Relaxed structures from a DFT study of a Ge dangling bond (backed by three Ge) near the interface of GeO2 on Ge(001) (model 2)

They can include metastable forms and reference structures, such as a clean host or a free molecule. Learned potentials proposed many of the starting structures, and made any amorphous part.

A periodic cell (Ge248H7O128, charge +1), relaxed in HSE06:
383
Lattice="11.3532 11.3532 0 -11.3532 11.3532 0 -0.3471 0.6245 28.2975" pbc="T T T"
O -0.238 2.509 0.092
O -0.238 13.865 0.096
Ge -6.768 15.683 0.102
Ge 4.58 15.681 0.112
O -5.125 8.178 0.159
O 6.222 8.18 0.157
O 0.657 8.375 0.184
Ge -3.703 13.034 0.19
Ge 7.65 13.035 0.19
O 0.662 19.732 0.188
O -7.36 9.81 0.352
O 3.982 9.805 0.364
O -1.505 10.155 0.91
O 9.847 10.156 0.91
O -1.802 4.507 1.042
O -1.805 15.86 1.046
Ge -6.143 8.971 1.35
Ge 2.909 5.708 1.405
Ge 5.209 8.97 1.354
Ge 2.904 17.059 1.413
Ge -0.285 9.01 1.544
Ge -5.488 14.186 1.55
Ge -0.286 20.365 1.546
Ge -2.943 5.727 1.643
Ge -2.649 11.341 1.632
Ge 8.704 11.342 1.632
Ge 5.866 14.184 1.554
Ge -2.944 17.083 1.642
Ge 0.39 2.44 1.754
Ge -9.102 12.115 1.758
Ge 2.249 12.116 1.766
Ge 0.388 13.793 1.759
Ge 1.383 4.416 2.835
Ge -7.235 7.289 2.84
Ge 4.118 7.288 2.841
Ge -4.452 10.155 2.818
Ge 6.901 10.157 2.818
Ge 1.382 15.767 2.844
Ge -1.539 7.316 2.859
Ge -1.539 18.67 2.86
Ge -10.067 10.228 3.001
Ge 1.285 10.226 3.002
Ge -7.154 13.003 2.957
Ge 4.2 13.002 2.961
Ge -1.423 1.498 3.12
Ge -1.425 12.85 3.122
Ge -4.378 15.748 3.069
Ge 6.976 15.747 3.071
Ge -0.086 5.854 4.239
Ge -0.088 17.207 4.243
Ge -8.638 8.698 4.301
Ge -3.028 8.691 4.268
Ge 2.716 8.698 4.302
Ge 8.324 8.693 4.268
Ge -2.89 2.993 4.409
Ge 2.806 3.111 4.369
Ge -5.808 5.915 4.352
Ge 5.544 5.915 4.352
Ge -5.776 11.537 4.352
Ge 5.577 11.536 4.355
Ge -2.891 14.347 4.408
Ge 2.807 14.462 4.375
Ge -0.086 11.477 4.573
Ge 11.268 11.479 4.572
Ge 1.294 7.272 5.723
Ge -7.191 10.091 5.747
Ge 4.16 10.092 5.749
Ge 1.295 18.625 5.723
Ge 1.392 1.637 5.793
Ge -1.461 4.449 5.751
Ge 4.156 4.51 5.814
Ge -4.351 7.283 5.766
Ge 7 7.285 5.765
Ge -1.608 10.052 5.801
Ge 9.745 10.054 5.799
Ge -4.357 12.947 5.789
Ge 6.997 12.947 5.791
Ge 1.392 12.988 5.796
Ge -1.462 15.801 5.753
Ge 4.16 15.864 5.818
Ge -0.056 3.035 7.195
Ge -2.913 5.853 7.16
Ge 2.712 5.895 7.206
Ge -5.771 8.695 7.189
Ge -0.141 8.654 7.179
Ge 5.582 8.696 7.19
Ge -8.582 11.537 7.182
Ge -2.957 11.519 7.214
Ge 2.772 11.538 7.186
Ge 8.393 11.518 7.216
Ge -5.771 14.401 7.183
Ge -0.055 14.388 7.196
Ge 5.586 14.399 7.191
Ge -2.916 17.207 7.159
Ge 2.71 17.246 7.207
Ge -0.145 20.006 7.176
Ge 1.298 21.472 8.549
Ge -1.5 1.598 8.589
Ge -4.336 4.455 8.599
Ge 1.325 4.45 8.637
Ge -1.522 7.241 8.626
Ge -7.187 7.28 8.61
Ge 4.161 7.286 8.613
Ge -4.367 10.114 8.63
Ge 1.298 10.123 8.555
Ge 6.982 10.117 8.633
Ge -1.498 12.949 8.589
Ge -7.182 12.967 8.601
Ge 4.168 12.97 8.607
Ge -4.341 15.806 8.593
Ge 1.327 15.8 8.639
Ge -1.523 18.593 8.625
Ge -2.917 3.021 10.003
Ge -2.953 8.663 10.025
Ge 2.729 8.728 9.974
Ge -0.084 11.535 10.028
Ge -5.768 11.569 10.019
Ge 5.581 11.569 10.025
Ge -8.6 14.375 10.043
Ge -2.918 14.383 9.989
Ge -5.769 17.206 10.036
Ge 5.581 17.199 10.041
Ge -2.958 20.014 10.023
Ge 2.719 20.068 9.966
Ge -0.092 22.878 10.02
Ge -0.097 5.845 10.06
Ge 2.751 14.374 10.052
Ge -0.105 17.192 10.056
Ge 1.35 7.301 11.404
Ge -7.204 10.123 11.365
Ge -1.513 10.078 11.41
Ge 4.139 10.143 11.388
Ge -4.348 13.003 11.417
Ge 6.99 13.011 11.429
Ge 1.353 18.635 11.4
Ge -1.517 21.427 11.41
Ge -1.53 4.424 11.464
Ge -4.376 7.271 11.477
Ge -10.019 12.95 11.461
Ge 1.331 12.955 11.479
Ge -7.178 15.78 11.48
Ge -1.531 15.763 11.459
Ge 4.176 15.78 11.49
Ge -4.379 18.628 11.485
Ge 8.369 11.503 12.748
Ge 2.788 5.93 12.847
Ge -5.857 8.715 12.831
Ge -0.071 8.67 12.831
Ge 5.502 8.73 12.836
Ge -8.577 11.503 12.84
Ge -2.97 11.513 12.755
Ge -0.079 20.003 12.817
Ge -0.102 2.995 12.899
Ge -2.961 5.823 12.892
Ge 2.797 11.535 12.867
Ge -5.725 14.404 12.924
Ge -0.103 14.378 12.897
Ge 5.601 14.385 12.948
Ge -2.956 17.174 12.881
Ge 2.759 17.253 12.86
Ge -1.447 7.205 14.239
Ge 1.387 10.061 14.218
Ge -4.429 10.164 14.175
Ge 6.925 10.17 14.201
Ge -1.573 12.867 14.188
Ge 9.757 12.865 14.19
Ge -1.445 18.545 14.241
Ge 1.385 21.386 14.214
Ge 1.303 4.614 14.269
Ge -7.039 12.832 14.308
Ge 1.328 15.872 14.27
Ge 4.117 18.687 14.345
Ge 4.119 7.356 14.357
Ge 4.227 12.89 14.351
Ge -4.357 15.828 14.422
Ge 6.981 15.83 14.422
Ge -8.811 14.161 15.265
Ge -3.085 8.568 15.398
Ge -3.088 19.902 15.401
Ge -0.036 11.507 15.509
Ge -0.105 22.781 15.48
Ge -2.948 14.26 15.638
Ge 8.379 14.253 15.643
Ge 2.802 14.448 15.566
Ge -5.504 6.297 15.782
Ge 2.67 8.706 15.826
Ge -0.104 17.199 15.811
Ge -5.516 17.633 15.779
Ge 2.664 20.026 15.821
Ge -0.14 5.875 15.856
Ge -5.687 11.423 15.882
Ge 5.625 11.449 15.853
O -4.218 7.442 16.14
O -4.226 18.769 16.121
H 3.646 15.309 16.517
O -2.512 9.403 16.824
Ge -10.237 13.044 16.82
Ge 1.209 13.131 16.791
O -2.514 20.654 16.876
Ge -1.271 3.987 16.959
Ge -1.241 15.346 16.962
Ge 7.048 12.948 17.204
Ge -4.284 12.973 17.207
Ge 1.057 7.486 17.323
Ge -7.319 10.105 17.256
Ge -0.969 10.107 17.254
Ge 4.039 10.126 17.28
Ge 1.05 18.8 17.316
Ge -0.989 21.401 17.27
O 0.057 2.935 17.497
O 5.24 6.204 17.452
O 0.055 14.273 17.524
O 5.24 17.576 17.45
O 0 8.781 17.903
O 0.037 20.124 17.92
O -5.444 14.079 18.028
O 5.913 14.071 18.038
Ge -8.74 11.895 18.366
Ge 2.589 11.901 18.375
O -2.144 4.25 18.466
O -6.804 8.921 18.492
O 4.57 8.911 18.485
O -1.371 11.27 18.501
O 9.984 11.259 18.474
O -2.134 15.623 18.457
O 1.643 6.624 18.759
Ge 5.296 7.349 18.791
Ge -6.068 7.359 18.793
O 1.658 17.957 18.752
Ge -2.994 11.815 18.93
Ge 8.358 11.805 18.922
O -4.028 10.386 18.976
O 7.34 10.367 18.98
O -8.012 13.383 19.025
O 3.36 13.333 19.112
O -9.736 11.016 19.506
O 1.597 11.001 19.51
Ge 5.004 13.738 19.491
Ge -6.371 13.753 19.474
O -4.569 7.748 19.611
O 6.794 7.731 19.62
O 4.405 6.399 19.966
O 4.405 17.755 19.969
Ge -1.511 4.239 20.086
Ge -1.513 15.611 20.081
O -5.783 12.261 20.166
O 5.666 12.275 20.177
O -0.598 5.721 20.271
Ge 1.143 5.908 20.282
Ge -4.078 9.273 20.299
Ge 7.287 9.258 20.305
H -2.855 12.531 20.267
H 8.531 12.519 20.256
O -0.589 17.085 20.272
Ge 1.154 17.254 20.281
O -0.516 2.849 20.451
O 1.84 4.303 20.543
O -0.538 14.215 20.473
O 1.838 15.645 20.552
O -6.221 15.001 20.652
O 5.151 15 20.657
O -2.516 9.079 21.012
O -2.935 15.387 21.042
O -2.499 20.431 21.014
O -2.914 3.998 21.069
Ge -10.254 11.265 21.153
Ge 1.077 11.258 21.151
Ge 5.025 16.65 21.166
Ge -6.342 16.65 21.171
Ge 0.937 3.052 21.399
O -0.622 11.045 21.389
Ge 0.924 14.403 21.409
O -0.6 22.396 21.381
O -5.028 10.005 21.589
O 6.339 9.986 21.599
O 1.666 12.85 21.576
O -9.656 12.858 21.559
O 1.581 18.249 21.646
O 1.558 6.895 21.655
O -4.826 5.839 21.846
Ge -5.661 11.611 21.776
Ge 5.706 11.595 21.778
O -4.852 17.188 21.877
O -9.528 9.969 22.03
O 1.793 9.962 22.04
O 3.969 8.294 22.338
Ge -1.623 9.925 22.259
Ge -1.608 21.283 22.258
Ge -3.488 4.903 22.432
O -7.368 8.296 22.354
Ge -3.49 16.265 22.429
O 3.844 5.387 22.457
O 4.164 11.314 22.519
O 3.869 16.743 22.462
O -7.165 11.319 22.59
Ge 2.972 6.872 22.675
O -4.859 12.83 22.698
O 6.483 12.791 22.747
Ge 2.987 18.222 22.675
Ge -8.017 9.84 22.849
Ge 3.32 9.84 22.827
O -2.147 5.888 22.923
O -2.149 17.257 22.906
O 0.499 3.584 22.993
O 0.505 14.949 23.005
O -0.975 8.576 23.139
O -0.963 19.939 23.148
O -2.572 10.939 23.319
O 8.801 10.954 23.311
Ge -2.012 7.357 23.837
O -3.918 15.25 23.764
O 7.396 15.256 23.763
Ge -2.005 18.716 23.834
O -3.656 7.952 24.002
O -3.647 19.315 24.002
Ge -4.641 13.73 24.169
Ge 6.709 13.726 24.189
O -10.722 11.066 24.254
O 0.62 11.053 24.268
O 2.643 6.975 24.386
H -9.994 10.445 24.423
H 1.36 10.446 24.433
O 2.643 18.317 24.385
O -8.357 9.743 24.577
O 3.011 9.758 24.563
Ge 0.914 3.282 24.655
Ge 0.917 14.633 24.664
O -8.788 14.084 24.761
O 2.568 14.079 24.769
Ge -2.895 11.227 25.007
Ge 8.47 11.237 25.001
O -6.027 14.14 25.126
O -3.516 12.852 25.161
O 7.863 12.867 25.167
O 5.334 14.128 25.164
O -1.142 7.074 25.299
O -1.135 18.419 25.293
O 0.686 4.826 25.388
O -6.244 8.143 25.38
Ge 3.369 8.228 25.373
O 5.116 8.152 25.376
Ge -4.535 8.495 25.413
Ge 6.824 8.508 25.409
O 0.694 16.171 25.412
Ge 3.363 19.566 25.38
O -0.105 2.125 25.466
O -0.106 13.475 25.468
O -4.204 10.206 25.571
O 7.154 10.22 25.558
Ge -11.236 11.767 25.755
Ge 0.109 11.765 25.763
Ge -7.54 14.103 25.966
Ge 3.81 14.097 25.982
O -1.511 11.147 26.073
O 9.854 11.141 26.066
Ge -0.581 5.699 26.18
Ge -0.583 17.049 26.185
O -1.969 4.702 26.553
O -1.973 16.054 26.556
O -3.829 7.57 26.709
O -3.824 18.94 26.709
O 2.53 8.179 26.883
O 2.529 19.512 26.891
O -10.086 11.358 27.009
O 1.256 11.358 27.021
O -7.532 12.667 26.971
O 3.815 12.659 26.983
O -7.816 15.492 26.991
O 3.528 15.487 27.006
H -4.709 13.173 27.209
H 6.641 13.172 27.213
O 0.175 6.372 27.588
O 0.158 17.73 27.598
O -5.992 17.462 27.679
O 5.351 17.461 27.686
Ge -8.674 11.789 27.986
Ge 2.67 11.785 27.997
Ge -2.171 3.873 28.084
Ge 1.319 7.618 28.053
Ge -2.172 15.226 28.088
Ge 1.312 18.965 28.061
Ge -4.734 7.232 28.163
Ge -4.731 18.592 28.16

A periodic cell (Ge248H7O128, net moment 1 μB), relaxed in HSE06:
383
Lattice="11.3532 11.3532 0 -11.3532 11.3532 0 -0.3471 0.6245 28.2975" pbc="T T T"
O -0.238 2.509 0.093
O -0.238 13.863 0.093
Ge -6.771 15.683 0.11
Ge 4.582 15.682 0.11
O -5.13 8.178 0.157
O 6.224 8.178 0.157
O 0.658 8.375 0.184
Ge -3.703 13.035 0.194
Ge 7.65 13.034 0.194
O 0.659 19.73 0.183
O -7.364 9.806 0.355
O 3.989 9.806 0.356
O -1.506 10.155 0.91
O 9.847 10.155 0.909
O -1.803 4.509 1.041
O -1.803 15.862 1.041
Ge 2.906 5.709 1.409
Ge -6.143 8.971 1.353
Ge 5.21 8.971 1.353
Ge 2.906 17.063 1.408
Ge -0.285 9.01 1.545
Ge -0.285 20.364 1.544
Ge -2.944 5.728 1.644
Ge -2.648 11.341 1.635
Ge 8.705 11.341 1.635
Ge -5.488 14.186 1.555
Ge 5.865 14.185 1.555
Ge -2.944 17.082 1.645
Ge 0.389 2.44 1.757
Ge -9.103 12.116 1.764
Ge 2.251 12.116 1.764
Ge 0.389 13.794 1.757
Ge 1.382 4.415 2.84
Ge -7.235 7.29 2.842
Ge 4.119 7.289 2.842
Ge -4.452 10.156 2.819
Ge 6.901 10.156 2.82
Ge 1.382 15.769 2.839
Ge -1.539 7.317 2.861
Ge -1.539 18.671 2.861
Ge -10.068 10.226 3.002
Ge 1.286 10.226 3.002
Ge -7.154 13.003 2.962
Ge 4.2 13.003 2.962
Ge -1.423 1.498 3.122
Ge -1.423 12.851 3.123
Ge -4.377 15.748 3.073
Ge 6.976 15.748 3.072
Ge -0.087 5.854 4.243
Ge -0.087 17.208 4.243
Ge -8.638 8.699 4.303
Ge -3.029 8.692 4.269
Ge 2.716 8.698 4.304
Ge 8.324 8.692 4.27
Ge -2.89 2.993 4.411
Ge 2.805 3.111 4.373
Ge -5.809 5.915 4.353
Ge 5.544 5.915 4.354
Ge -5.776 11.536 4.356
Ge 5.578 11.536 4.356
Ge -2.89 14.346 4.411
Ge 2.805 14.464 4.372
Ge -0.085 11.478 4.574
Ge 11.268 11.479 4.574
Ge 1.295 7.272 5.725
Ge 1.294 18.626 5.725
Ge 1.392 1.637 5.797
Ge -1.461 4.448 5.755
Ge 4.156 4.511 5.817
Ge -4.353 7.284 5.767
Ge 7.001 7.285 5.768
Ge -7.193 10.092 5.751
Ge -1.609 10.053 5.801
Ge 4.161 10.092 5.751
Ge 9.744 10.053 5.801
Ge -4.357 12.947 5.793
Ge 6.996 12.947 5.792
Ge 1.392 12.99 5.797
Ge -1.461 15.802 5.755
Ge 4.156 15.863 5.816
Ge -0.055 3.036 7.2
Ge -2.916 5.853 7.16
Ge 2.711 5.895 7.209
Ge -5.772 8.695 7.192
Ge -0.144 8.654 7.178
Ge 5.581 8.696 7.193
Ge -8.582 11.538 7.187
Ge -2.959 11.518 7.217
Ge 2.772 11.538 7.187
Ge 8.395 11.519 7.218
Ge -5.772 14.4 7.188
Ge -0.056 14.389 7.199
Ge 5.581 14.399 7.187
Ge -2.916 17.207 7.162
Ge 2.71 17.246 7.208
Ge -0.144 20.007 7.179
Ge -1.5 1.597 8.593
Ge 1.327 4.449 8.643
Ge -4.342 4.453 8.594
Ge -1.523 7.24 8.626
Ge -7.192 7.282 8.613
Ge 4.161 7.284 8.615
Ge -4.37 10.116 8.634
Ge 1.296 10.122 8.553
Ge 6.984 10.116 8.635
Ge -7.185 12.969 8.608
Ge -1.501 12.95 8.592
Ge 4.169 12.97 8.608
Ge -4.342 15.807 8.595
Ge 1.326 15.801 8.642
Ge -1.523 18.594 8.627
Ge 1.296 21.475 8.554
Ge -2.923 3.027 9.995
Ge -2.955 8.662 10.025
Ge 2.723 8.724 9.972
Ge -0.086 11.533 10.026
Ge -5.772 11.568 10.026
Ge 5.582 11.569 10.028
Ge -2.924 14.38 9.994
Ge -5.774 17.201 10.04
Ge 5.58 17.2 10.038
Ge -2.955 20.016 10.027
Ge 2.721 20.073 9.97
Ge -0.085 22.887 10.029
Ge -0.103 5.843 10.06
Ge -8.6 14.376 10.055
Ge 2.752 14.374 10.054
Ge -0.104 17.194 10.061
Ge 1.351 7.292 11.404
Ge -7.217 10.135 11.378
Ge -1.514 10.077 11.41
Ge 4.135 10.139 11.381
Ge -4.359 13.009 11.425
Ge 6.996 13.01 11.428
Ge 1.352 18.643 11.406
Ge -1.513 21.43 11.412
Ge -1.531 4.412 11.459
Ge -4.38 7.271 11.478
Ge -10.02 12.955 11.48
Ge 1.33 12.953 11.476
Ge -7.176 15.781 11.494
Ge -1.534 15.764 11.458
Ge 4.177 15.781 11.491
Ge -4.38 18.626 11.481
Ge -2.977 11.509 12.75
Ge -5.861 8.718 12.827
Ge -0.073 8.663 12.826
Ge 5.493 8.722 12.829
Ge 8.379 11.509 12.753
Ge -0.074 20.014 12.827
Ge -0.101 3.021 12.901
Ge -2.958 5.821 12.882
Ge 2.762 5.91 12.86
Ge -8.559 11.528 12.862
Ge 2.797 11.532 12.863
Ge -5.747 14.382 12.948
Ge -0.107 14.375 12.894
Ge 5.606 14.386 12.947
Ge -2.959 17.173 12.883
Ge 2.76 17.257 12.861
Ge -1.445 7.196 14.238
Ge 1.39 10.054 14.211
Ge -4.436 10.166 14.174
Ge 6.918 10.168 14.179
Ge -1.579 12.865 14.183
Ge 9.779 12.866 14.187
Ge -1.447 18.547 14.24
Ge 1.39 21.405 14.213
Ge 1.335 4.535 14.279
Ge 4.116 7.34 14.349
Ge 4.229 12.888 14.345
Ge 1.325 15.872 14.264
Ge 4.117 18.691 14.349
Ge -7.117 12.885 14.353
Ge -4.364 15.824 14.42
Ge 6.992 15.826 14.42
Ge -3.087 8.566 15.384
Ge -3.09 19.915 15.388
Ge -0.037 11.503 15.497
Ge -0.037 22.851 15.5
Ge -2.954 14.254 15.638
Ge 8.4 14.256 15.638
Ge 2.799 14.445 15.556
Ge -8.521 14.47 15.572
Ge -0.107 5.853 15.813
Ge -5.499 6.292 15.777
Ge 2.671 8.694 15.819
Ge -5.718 11.439 15.845
Ge 5.631 11.446 15.843
Ge -0.104 17.2 15.807
Ge -5.505 17.64 15.777
Ge 2.673 20.046 15.82
O -4.218 7.443 16.134
O -4.223 18.79 16.134
H 3.642 15.304 16.511
O -2.512 9.402 16.811
Ge -10.136 13.143 16.765
Ge 1.205 13.128 16.78
O -2.514 20.749 16.816
Ge -1.241 3.988 16.951
Ge -1.242 15.341 16.952
Ge -0.968 10.1 17.241
Ge -4.297 12.947 17.188
Ge 7.06 12.946 17.189
Ge -0.966 21.443 17.244
Ge 1.048 7.468 17.301
Ge -7.313 10.121 17.269
Ge 4.041 10.121 17.265
Ge 1.052 18.813 17.298
O 0.051 2.909 17.513
O 5.251 6.205 17.451
O 0.055 14.271 17.519
O 5.258 17.561 17.451
O 0.003 8.773 17.886
O 0.002 20.113 17.886
O -5.441 14.063 18.024
O 5.925 14.064 18.035
Ge -8.765 11.903 18.354
Ge 2.593 11.899 18.359
O -2.132 4.268 18.451
O -6.784 8.912 18.485
O 4.571 8.914 18.482
O 9.988 11.245 18.498
O -1.367 11.258 18.492
O -2.133 15.621 18.451
O 1.642 6.623 18.749
O 1.645 17.967 18.745
Ge -6.054 7.352 18.786
Ge 5.296 7.352 18.784
Ge -2.994 11.805 18.912
Ge 8.362 11.8 18.912
O -4.012 10.364 18.979
O 7.337 10.365 18.98
O -7.997 13.336 19.101
O 3.361 13.336 19.094
O -9.755 11.005 19.496
O 1.607 11.001 19.503
Ge -6.353 13.738 19.476
Ge 5.005 13.735 19.481
O -4.561 7.73 19.625
O 6.791 7.729 19.623
O 4.407 6.401 19.963
O 4.409 17.75 19.962
Ge -1.515 4.251 20.074
Ge -1.516 15.604 20.074
O -5.701 12.273 20.172
O 5.648 12.267 20.176
H -2.842 12.525 20.246
H 8.513 12.524 20.244
O -0.597 5.728 20.277
Ge 1.144 5.907 20.27
Ge -4.067 9.259 20.304
Ge 7.284 9.257 20.303
O -0.596 17.08 20.276
Ge 1.145 17.257 20.268
O -0.537 2.858 20.468
O 1.834 4.298 20.534
O -0.538 14.21 20.469
O 1.834 15.649 20.537
O -6.202 14.998 20.645
O 5.149 14.994 20.652
O -2.932 4.024 21.043
O -2.509 9.062 21.027
O -2.933 15.378 21.043
O -2.509 20.416 21.026
Ge -10.271 11.26 21.136
Ge 1.084 11.259 21.14
Ge -6.336 16.646 21.159
Ge 5.018 16.644 21.161
Ge 0.929 3.053 21.395
O -0.614 11.041 21.386
Ge 0.927 14.405 21.397
O -0.616 22.395 21.386
O 1.566 6.893 21.644
O -5.015 9.992 21.599
O 6.337 9.987 21.6
O -9.684 12.851 21.569
O 1.67 12.851 21.569
O 1.568 18.247 21.64
Ge -5.649 11.6 21.772
Ge 5.705 11.595 21.776
O -4.848 5.833 21.874
O -4.848 17.188 21.873
O -9.552 9.966 22.028
O 1.801 9.965 22.035
O -7.378 8.294 22.336
O 3.975 8.293 22.339
Ge -1.614 9.924 22.261
Ge -1.615 21.277 22.26
Ge -3.491 4.905 22.426
O 3.852 5.382 22.449
Ge -3.492 16.26 22.425
O 3.852 16.737 22.45
O -7.182 11.315 22.533
O 4.172 11.312 22.538
Ge 2.978 6.866 22.664
O -4.869 12.798 22.738
O 6.485 12.795 22.739
Ge 2.978 18.221 22.662
Ge -8.029 9.84 22.822
Ge 3.324 9.838 22.827
O -2.151 5.894 22.915
O -2.151 17.247 22.914
O 0.515 3.598 22.994
O 0.512 14.949 22.996
O -0.966 8.581 23.152
O -0.967 19.934 23.15
O -2.557 10.945 23.32
O 8.794 10.943 23.32
Ge -2.008 7.357 23.834
O -3.927 15.245 23.759
O 7.427 15.244 23.76
Ge -2.008 18.71 23.833
O -3.651 7.955 24.003
O -3.651 19.307 24.004
Ge -4.639 13.727 24.183
Ge 6.714 13.725 24.184
O -10.726 11.051 24.263
O 0.626 11.052 24.265
O 2.646 6.965 24.378
H -9.986 10.443 24.428
H 1.365 10.443 24.429
O 2.644 18.322 24.374
O 3.006 9.749 24.562
O -8.346 9.752 24.558
Ge 0.921 3.28 24.653
Ge 0.921 14.633 24.655
O -8.781 14.08 24.766
O 2.572 14.079 24.766
Ge -2.887 11.231 25.007
Ge 8.467 11.23 25.007
O -3.501 12.858 25.171
O 7.852 12.857 25.172
O -6.016 14.143 25.152
O 5.337 14.141 25.152
O -1.141 7.064 25.296
O -1.139 18.417 25.294
O 0.693 4.817 25.402
O -6.241 8.147 25.378
O 5.113 8.146 25.38
Ge 3.366 8.218 25.368
Ge -4.532 8.5 25.411
Ge 6.822 8.499 25.412
O 0.694 16.171 25.404
Ge 3.365 19.574 25.365
O -0.102 2.121 25.457
O -0.102 13.474 25.461
O -4.199 10.211 25.569
O 7.155 10.21 25.569
Ge -11.237 11.765 25.757
Ge 0.115 11.765 25.76
Ge -7.538 14.102 25.976
Ge 3.815 14.101 25.976
O -1.503 11.146 26.074
O 9.851 11.145 26.073
Ge -0.581 5.693 26.182
Ge -0.581 17.046 26.182
O -1.97 4.697 26.553
O -1.97 16.05 26.554
O -3.828 7.577 26.709
O -3.827 18.929 26.711
O 2.525 8.168 26.877
O 2.523 19.524 26.874
O -10.089 11.362 27.015
O 1.264 11.361 27.017
O -7.531 12.664 26.978
O 3.821 12.663 26.978
O -7.821 15.49 27.002
O 3.532 15.489 27.001
H -4.71 13.174 27.214
H 6.643 13.174 27.214
O 0.168 6.372 27.591
O 0.168 17.727 27.591
O -5.997 17.46 27.684
O 5.356 17.46 27.683
Ge -8.676 11.789 27.994
Ge 2.677 11.789 27.994
Ge -2.173 3.872 28.086
Ge 1.316 7.614 28.054
Ge -2.173 15.225 28.087
Ge 1.316 18.969 28.052
Ge -4.733 7.235 28.163
Ge -4.733 18.588 28.164
